Relaxed structures: R-3m RbNdSe2(0001) on R-3c Ga2O3(0001)

4 cells of RbNdSe2(0001) on 3 of Ga2O3(0001), with [2-1-10] along [10-10]; the film is strained by −0.6% and −0.6% in the plane and +0.7% along its normal. The learned potential PET-MAD placed the film on the substrate, for up to three pairs of terminations. DFT then relaxed up to 6 Å on each side of the interface, with the rest of the substrate held and the rest of the film rigid, and the same atoms of each slab alone.

The interface (48 Ga, 12 Nd, 72 O, 12 Rb and 24 Se atoms), relaxed in r2SCAN+rVV10:
168
Lattice="0 8.6351 0 -7.4782 -4.3175 0 0 0 56" pbc="T T F"
Ga -2.493 -1.439 7.093
Ga -4.986 2.878 7.093
Ga 0 2.878 7.093
O -5.712 -1.377 7.227
O -3.431 0.06 7.228
O -5.817 1.317 7.229
O -0.831 1.317 7.229
O -3.219 2.94 7.227
O -5.924 4.377 7.228
O -0.939 4.377 7.228
O -3.324 5.635 7.229
O -0.726 7.258 7.227
Ga -4.987 -2.879 8.117
Ga -2.494 1.438 8.117
Ga -0.001 5.756 8.117
Ga -4.986 0 8.47
Ga -0.001 0 8.47
Ga -2.493 4.318 8.47
O -6.526 -2.884 9.468
O -4.22 -1.541 9.467
O -6.703 0.106 9.467
O -1.718 0.107 9.467
O -4.033 1.434 9.468
O -6.713 2.776 9.467
O -1.727 2.776 9.467
O -4.21 4.424 9.467
O -1.54 5.751 9.468
Ga -2.494 -1.439 10.324
Ga -4.986 2.879 10.324
Ga -0.001 2.879 10.324
Ga -4.986 -2.878 10.886
Ga -2.493 1.44 10.886
Ga 0 5.757 10.886
O -5.966 -1.439 11.718
O -3.249 -0.129 11.718
O -5.742 1.568 11.718
O -0.756 1.568 11.718
O -3.473 2.878 11.718
O -5.742 4.188 11.718
O -0.756 4.188 11.718
O -3.249 5.886 11.718
O -0.98 7.196 11.718
Ga -4.986 0 12.542
Ga 0 0 12.542
Ga -2.493 4.318 12.542
Ga -2.493 -1.439 13.13
Ga -4.986 2.878 13.13
Ga 0 2.878 13.13
O -6.722 -3.008 13.954
O -4.229 -1.31 13.954
O -6.498 0 13.954
O -1.513 0 13.954
O -4.229 1.31 13.954
O -6.722 3.008 13.954
O -1.736 3.008 13.954
O -4.005 4.318 13.954
O -1.736 5.628 13.954
Ga -4.986 -2.878 14.779
Ga -2.493 1.439 14.779
Ga 0 5.757 14.779
Ga -4.986 0 15.367
Ga 0 0 15.367
Ga -2.493 4.318 15.367
O -5.742 -1.568 16.191
O -3.249 0.129 16.191
O -5.966 1.439 16.191
O -0.98 1.439 16.191
O -3.249 2.749 16.191
O -5.742 4.447 16.191
O -0.756 4.447 16.191
O -3.473 5.757 16.191
O -0.756 7.067 16.191
Ga -2.493 -1.439 17.016
Ga -4.986 2.878 17.016
Ga 0 2.878 17.016
Ga -4.986 -2.878 17.604
Ga -2.493 1.439 17.604
Ga 0 5.757 17.604
O -6.717 -2.761 18.444
O -4.002 -1.448 18.415
O -6.707 -0.117 18.448
O -1.743 -0.133 18.408
O -4.246 1.544 18.419
O -6.51 2.903 18.414
O -1.52 2.881 18.441
O -4.201 4.184 18.414
O -1.735 5.886 18.418
Ga -4.964 -0.036 19.279
Ga -0.039 0.001 19.258
Ga -2.47 4.337 19.282
Ga -4.985 2.881 19.693
Ga -2.495 7.179 19.83
Ga -7.473 -1.433 19.879
O -0.78 1.294 20.644
O -5.72 -1.32 20.662
O -3.441 -0.017 20.676
O -5.753 1.427 20.749
O -3.308 2.947 20.711
O -5.879 4.28 20.725
O -0.977 4.338 20.662
O -3.265 5.64 20.693
O -0.784 7.302 20.685
Ga -4.981 -2.874 21.722
Ga -2.469 1.418 21.674
Ga -0.035 5.732 21.74
Ga -0.029 0.046 22.028
Ga -5.023 -0.059 22.075
Ga -2.461 4.285 22.073
Ga -5.023 2.833 22.347
O -4.062 1.371 22.834
O -6.58 -2.868 22.874
O -6.678 0.08 22.912
O -6.762 2.838 22.871
O -1.658 2.798 22.878
O -4.172 4.355 22.894
O -4.255 -1.528 22.971
O -1.669 0.121 22.991
O -1.571 5.676 22.973
Ga -2.489 7.181 23.098
Ga -7.439 -1.409 23.672
Rb -2.985 2.108 25.113
Rb -6.125 4.265 25.11
Se -7.431 -1.634 26.239
Se -3.784 -0.006 27.233
Se -3.799 4.361 27.238
Se -0.011 6.578 27.177
Nd -1.244 4.366 28.51
Nd -5.007 -2.115 28.661
Nd -1.369 -0.103 28.771
Nd -5.035 2.175 28.79
Se -6.333 -0.029 30.301
Se -2.437 2.222 30.274
Se -6.309 4.406 30.325
Se -2.558 6.443 30.295
Rb -3.789 0.016 32.65
Rb -0.05 2.174 32.65
Rb -3.789 4.333 32.65
Rb -0.05 6.492 32.65
Se -5.036 -2.143 35.012
Se -1.297 0.015 35.012
Se -5.036 2.174 35.012
Se -1.297 4.333 35.012
Nd -6.282 0.016 36.639
Nd -2.543 2.175 36.639
Nd -6.282 4.333 36.639
Nd -2.543 6.492 36.639
Se -3.788 0.016 38.265
Se -0.049 2.175 38.265
Se -3.788 4.334 38.265
Se -0.049 6.492 38.265
Rb -5.035 -2.143 40.626
Rb -1.296 0.016 40.626
Rb -5.035 2.174 40.626
Rb -1.296 4.333 40.626
Se -6.283 0.015 42.988
Se -2.544 2.174 42.988
Se -6.283 4.333 42.988
Se -2.544 6.492 42.988
Nd -0.04 2.189 44.648
Nd -3.78 4.348 44.648
Nd -3.798 -0.003 44.669
Nd -0.059 6.473 44.669
Se -5.032 -2.137 46.305
Se -1.296 0.014 46.331
Se -5.035 2.173 46.331
Se -1.293 4.339 46.305
Rb -2.529 2.188 48.377
Rb -6.268 4.346 48.377

The strained slab of R-3m RbNdSe2(0001) alone (12 Nd, 12 Rb and 24 Se atoms), relaxed in r2SCAN+rVV10:
48
Lattice="0 8.6351 0 -7.4782 -4.3175 0 0 0 38.4" pbc="T T F"
Rb -2.454 1.921 7.585
Rb -6.192 4.077 7.585
Se -7.427 -2.378 9.588
Se -3.689 -0.219 9.614
Se -7.428 1.94 9.614
Se -3.688 4.099 9.588
Nd -4.922 -2.355 11.205
Nd -1.206 -0.236 11.24
Nd -4.945 1.922 11.24
Nd -1.182 4.121 11.205
Se -6.188 -0.231 12.842
Se -2.431 1.959 12.842
Se -6.17 4.118 12.842
Se -2.449 6.245 12.842
Rb -7.427 -2.374 15.199
Rb -3.688 -0.215 15.199
Rb -7.427 1.944 15.199
Rb -3.688 4.102 15.199
Se -4.935 -2.374 17.561
Se -1.196 -0.216 17.561
Se -4.935 1.943 17.561
Se -1.196 4.102 17.561
Nd -6.18 -0.215 19.188
Nd -2.441 1.944 19.188
Nd -6.18 4.102 19.188
Nd -2.441 6.261 19.188
Se -7.426 -2.374 20.815
Se -3.687 -0.215 20.815
Se -7.426 1.944 20.815
Se -3.687 4.103 20.815
Rb -4.934 -2.374 23.176
Rb -1.195 -0.215 23.176
Rb -4.934 1.944 23.176
Rb -1.195 4.102 23.176
Se -6.181 -0.216 25.538
Se -2.442 1.943 25.538
Se -6.181 4.102 25.538
Se -2.442 6.261 25.538
Nd -7.417 -2.359 27.198
Nd -3.697 -0.234 27.219
Nd -7.436 1.925 27.219
Nd -3.678 4.117 27.198
Se -4.93 -2.368 28.855
Se -1.194 -0.216 28.88
Se -4.934 1.942 28.88
Se -1.191 4.108 28.855
Rb -2.427 1.957 30.927
Rb -6.166 4.115 30.927
